Relaxed surfaces of LiIrSe2 (P-3m1)

Miller indices refer to the conventional cell with roughly a = 3.8 Å, c = 5.8 Å. A slab's termination, or an adsorbate's site, needn't be the most stable one. Unless it was free, the lattice is the bulk crystal's, which may come from another functional.

A (0001) slab (4 Ir, 4 Li and 8 Se atoms), relaxed in RPBE:
16
Lattice="3.8707 0 0 0 6.7043 0 0 0 26.0272" pbc="T T F"
Li 0 0.029 7.584
Se 0 2.242 8.835
Se 1.935 5.593 8.844
Ir 0 0.027 10.134
Ir 1.935 3.336 10.07
Se 1.935 1.145 11.317
Se 0 4.452 11.314
Li 1.935 3.4 12.981
Li 0 6.657 13.046
Se 0 2.207 14.711
Se 1.935 5.604 14.714
Ir 1.935 3.325 15.893
Ir 0 0.016 15.957
Se 1.935 1.11 17.192
Se 0 4.463 17.183
Li 1.935 3.323 18.443

A (0001) slab with H added as an adsorbate (1 H, 8 Ir, 8 Li and 16 Se atoms), relaxed in RPBE with the first 22 atoms held:
33
Lattice="3.8707 6.7043 0 -3.8707 6.7043 0 0 0 26.0272" pbc="T T F"
Li 0 0.029 6.334
Li 0 6.733 6.334
Se 0 2.242 7.585
Se -1.935 5.593 7.594
Se 1.935 5.593 7.594
Se 0 8.946 7.585
Ir -1.935 10.041 8.82
Ir 1.935 10.041 8.82
Ir 0 0.027 8.884
Ir 0 6.731 8.884
Se 0 4.452 10.064
Se -1.935 7.849 10.067
Se 1.935 7.849 10.067
Se 0 11.157 10.064
Li -1.935 3.4 11.731
Li 1.935 3.4 11.731
Li 0 6.657 11.796
Li 0 13.361 11.796
Se 0 2.207 13.461
Se -1.935 5.604 13.464
Se 1.935 5.604 13.464
Se 0 8.911 13.461
Ir -0.005 6.712 14.675
Ir 3.868 6.7 14.684
Ir -1.935 10.04 14.657
Ir 1.934 10.037 14.659
Se -0.007 4.478 15.877
Se -1.932 7.801 15.91
Se 1.939 7.814 15.918
Se -0.002 11.153 15.93
Li 1.816 3.235 17.554
Li -0.946 2.757 17.75
H 0.532 2.781 18.648

A (0001) slab with H added as an adsorbate (1 H, 8 Ir, 8 Li and 16 Se atoms), relaxed in RPBE with the first 22 atoms held:
33
Lattice="3.8707 6.7043 0 -3.8707 6.7043 0 0 0 26.0272" pbc="T T F"
Li 0 0.029 6.334
Li 0 6.733 6.334
Se 0 2.242 7.585
Se -1.935 5.593 7.594
Se 1.935 5.593 7.594
Se 0 8.946 7.585
Ir -1.935 10.041 8.82
Ir 1.935 10.041 8.82
Ir 0 0.027 8.884
Ir 0 6.731 8.884
Se 0 4.452 10.064
Se -1.935 7.849 10.067
Se 1.935 7.849 10.067
Se 0 11.157 10.064
Li -1.935 3.4 11.731
Li 1.935 3.4 11.731
Li 0 6.657 11.796
Li 0 13.361 11.796
Se 0 2.207 13.461
Se -1.935 5.604 13.464
Se 1.935 5.604 13.464
Se 0 8.911 13.461
Ir 0.001 0.067 14.665
Ir -0.002 6.697 14.711
Ir -1.944 9.972 14.671
Ir 1.944 9.972 14.671
Se -0.001 4.424 15.944
Se -1.946 7.769 15.936
Se 1.945 7.769 15.933
H -0.002 12.495 16.002
Se 0.001 10.682 16.195
Li -1.776 3.145 17.282
Li 1.776 3.149 17.28

A (0001) slab with H added as an adsorbate (1 H, 8 Ir, 8 Li and 16 Se atoms, net moment 1 μB), relaxed in RPBE with the first 22 atoms held:
33
Lattice="3.8707 6.7043 0 -3.8707 6.7043 0 0 0 26.0272" pbc="T T F"
Li 0 0.029 6.334
Li 0 6.733 6.334
Se 0 2.242 7.585
Se -1.935 5.593 7.594
Se 1.935 5.593 7.594
Se 0 8.946 7.585
Ir -1.935 10.041 8.82
Ir 1.935 10.041 8.82
Ir 0 0.027 8.884
Ir 0 6.731 8.884
Se 0 4.452 10.064
Se -1.935 7.849 10.067
Se 1.935 7.849 10.067
Se 0 11.157 10.064
Li -1.935 3.4 11.731
Li 1.935 3.4 11.731
Li 0 6.657 11.796
Li 0 13.361 11.796
Se 0 2.207 13.461
Se -1.935 5.604 13.464
Se 1.935 5.604 13.464
Se 0 8.911 13.461
Ir 1.936 10.048 14.541
Ir -1.935 10.006 14.645
Ir -0.01 6.677 14.737
Ir 0.01 13.381 14.737
Se -0.029 4.408 15.918
Se 0.029 11.112 15.918
Se -1.936 7.802 15.957
Se 1.935 7.452 16.209
Li 1.935 9.851 17.094
Li 1.935 3.356 17.191
H 1.937 6.257 17.187

A (0001) slab with H added as an adsorbate (1 H, 8 Ir, 8 Li and 16 Se atoms), relaxed in RPBE with the first 22 atoms held:
33
Lattice="3.8707 6.7043 0 -3.8707 6.7043 0 0 0 26.0272" pbc="T T F"
Li 0 0.029 6.334
Li 0 6.733 6.334
Se 0 2.242 7.585
Se -1.935 5.593 7.594
Se 1.935 5.593 7.594
Se 0 8.946 7.585
Ir -1.935 10.041 8.82
Ir 1.935 10.041 8.82
Ir 0 0.027 8.884
Ir 0 6.731 8.884
Se 0 4.452 10.064
Se -1.935 7.849 10.067
Se 1.935 7.849 10.067
Se 0 11.157 10.064
Li -1.935 3.4 11.731
Li 1.935 3.4 11.731
Li 0 6.657 11.796
Li 0 13.361 11.796
Se 0 2.207 13.461
Se -1.935 5.604 13.464
Se 1.935 5.604 13.464
Se 0 8.911 13.461
Ir -0.009 0.02 14.716
Ir 0.009 6.724 14.716
Ir -1.935 10.039 14.672
Ir 1.935 10.036 14.651
Se -0.008 4.473 15.937
Se -1.935 7.825 15.885
Se 1.935 7.824 15.946
Se 0.008 11.177 15.936
Li 1.933 10.012 17.236
Li 1.937 3.519 17.325
H -1.927 8.442 17.711

A (0001) slab with H added as an adsorbate (1 H, 8 Ir, 8 Li and 16 Se atoms), relaxed in RPBE with the first 22 atoms held:
33
Lattice="3.8707 6.7043 0 -3.8707 6.7043 0 0 0 26.0272" pbc="T T F"
Li 0 0.029 6.334
Li 0 6.733 6.334
Se 0 2.242 7.585
Se -1.935 5.593 7.594
Se 1.935 5.593 7.594
Se 0 8.946 7.585
Ir -1.935 10.041 8.82
Ir 1.935 10.041 8.82
Ir 0 0.027 8.884
Ir 0 6.731 8.884
Se 0 4.452 10.064
Se -1.935 7.849 10.067
Se 1.935 7.849 10.067
Se 0 11.157 10.064
Li -1.935 3.4 11.731
Li 1.935 3.4 11.731
Li 0 6.657 11.796
Li 0 13.361 11.796
Se 0 2.207 13.461
Se -1.935 5.604 13.464
Se 1.935 5.604 13.464
Se 0 8.911 13.461
Ir -1.936 3.381 14.544
Ir -1.936 10.002 14.641
Ir -0.004 6.647 14.736
Ir 0.004 13.349 14.736
H 1.942 8.806 15.553
Se -0.032 4.402 15.907
Se 0.03 11.105 15.907
Se -1.936 7.794 15.959
Se 1.934 7.128 16.336
Li 1.929 9.71 17.087
Li 1.933 3.375 17.195

A (0001) slab (8 Ir, 8 Li and 16 Se atoms), relaxed in RPBE with the first 22 atoms held:
32
Lattice="3.8707 6.7043 0 -3.8707 6.7043 0 0 0 26.0272" pbc="T T F"
Li 0 0.029 6.334
Li 0 6.733 6.334
Se 0 2.242 7.585
Se -1.935 5.593 7.594
Se 1.935 5.593 7.594
Se 0 8.946 7.585
Ir -1.935 10.041 8.82
Ir 1.935 10.041 8.82
Ir 0 0.027 8.884
Ir 0 6.731 8.884
Se 0 4.452 10.064
Se -1.935 7.849 10.067
Se 1.935 7.849 10.067
Se 0 11.157 10.064
Li -1.935 3.4 11.731
Li 1.935 3.4 11.731
Li 0 6.657 11.796
Li 0 13.361 11.796
Se 0 2.207 13.461
Se -1.935 5.604 13.464
Se 1.935 5.604 13.464
Se 0 8.911 13.461
Ir -1.935 10.029 14.643
Ir 1.935 10.029 14.642
Ir 0 0.016 14.707
Ir 0 6.72 14.707
Se 0 4.463 15.934
Se -1.935 7.815 15.942
Se 1.935 7.815 15.942
Se 0 11.167 15.933
Li -1.935 10.028 17.193
Li 1.936 10.028 17.193
